Relaxed surfaces of TaAlFe2 (Fm-3m)

Miller indices refer to the conventional cell with roughly a = 5.9 Å. A slab's termination, or an adsorbate's site, needn't be the most stable one. Unless it was free, the lattice is the bulk crystal's, which may come from another functional.

A (110) slab (4 Al, 8 Fe and 4 Ta atoms), relaxed in r2SCAN:
16
Lattice="4.1471 0 0 0 5.8649 0 0 0 21.1207" pbc="T T F"
Al 0 2.932 7.359
Ta 0 0 7.469
Fe 2.074 1.513 7.554
Fe 2.074 4.352 7.554
Al 2.074 0 9.515
Fe 0 1.447 9.501
Ta 2.074 2.932 9.522
Fe 0 4.418 9.501
Ta 0 0 11.599
Fe 2.074 1.485 11.62
Al 0 2.932 11.605
Fe 2.074 4.38 11.62
Fe 0 1.42 13.566
Fe 0 4.445 13.566
Ta 2.074 2.932 13.651
Al 2.074 0 13.762

A (110) slab with CO added as an adsorbate (8 Al, 1 C, 16 Fe, 1 O and 8 Ta atoms), relaxed in r2SCAN with the first 16 atoms held:
34
Lattice="4.1471 5.8649 0 -4.1471 5.8649 0 0 0 21.1207" pbc="T T F"
Al 0 2.932 6.109
Al 0 8.797 6.109
Ta 0 0 6.219
Ta 0 5.865 6.219
Fe -2.074 4.352 6.304
Fe 2.074 4.352 6.304
Fe -2.074 7.377 6.304
Fe 2.074 7.377 6.304
Fe 0 1.447 8.251
Ta -2.074 2.932 8.272
Ta 2.074 2.932 8.272
Fe 0 4.418 8.251
Al -2.074 5.865 8.265
Al 2.074 5.865 8.265
Fe 0 7.312 8.251
Fe 0 10.282 8.251
Al -0.009 2.929 10.325
Ta 0.004 5.878 10.34
Ta -0.003 11.711 10.321
Fe -2.062 4.379 10.393
Fe 2.054 4.38 10.38
Fe 2.086 7.341 10.375
Fe -2.074 7.352 10.368
Al 0.01 8.797 10.359
Fe -0.015 1.447 12.317
Fe 0.007 4.381 12.324
Fe -0.012 7.292 12.321
Fe 0.027 10.324 12.315
Al -2.087 5.896 12.441
Al 2.076 5.864 12.472
Ta -2.01 8.792 12.452
Ta 1.994 8.797 12.502
C 0.164 2.891 13.507
O -0.82 3.487 14.122

A (110) slab with CO added as an adsorbate (8 Al, 1 C, 16 Fe, 1 O and 8 Ta atoms), relaxed in r2SCAN with the first 16 atoms held:
34
Lattice="4.1471 5.8649 0 -4.1471 5.8649 0 0 0 21.1207" pbc="T T F"
Al 0 2.932 6.109
Al 0 8.797 6.109
Ta 0 0 6.219
Ta 0 5.865 6.219
Fe -2.074 4.352 6.304
Fe 2.074 4.352 6.304
Fe -2.074 7.377 6.304
Fe 2.074 7.377 6.304
Fe 0 1.447 8.251
Ta -2.074 2.932 8.272
Ta 2.074 2.932 8.272
Fe 0 4.418 8.251
Al -2.074 5.865 8.265
Al 2.074 5.865 8.265
Fe 0 7.312 8.251
Fe 0 10.282 8.251
Ta 0 0 10.347
Ta 0 5.876 10.346
Al 0 2.917 10.356
Fe -2.057 4.381 10.376
Fe 2.056 4.381 10.377
Fe -2.066 7.35 10.374
Fe 2.066 7.35 10.374
Al 0 8.801 10.352
Fe -0.001 1.364 12.316
Fe -0.001 7.302 12.319
Fe 0 10.303 12.302
Fe -0.001 4.341 12.423
Ta -2.059 8.798 12.407
Ta 2.058 8.797 12.407
Al -2.054 5.846 12.493
Al 2.053 5.845 12.493
C -0.009 4.071 14.145
O -0.016 3.914 15.298
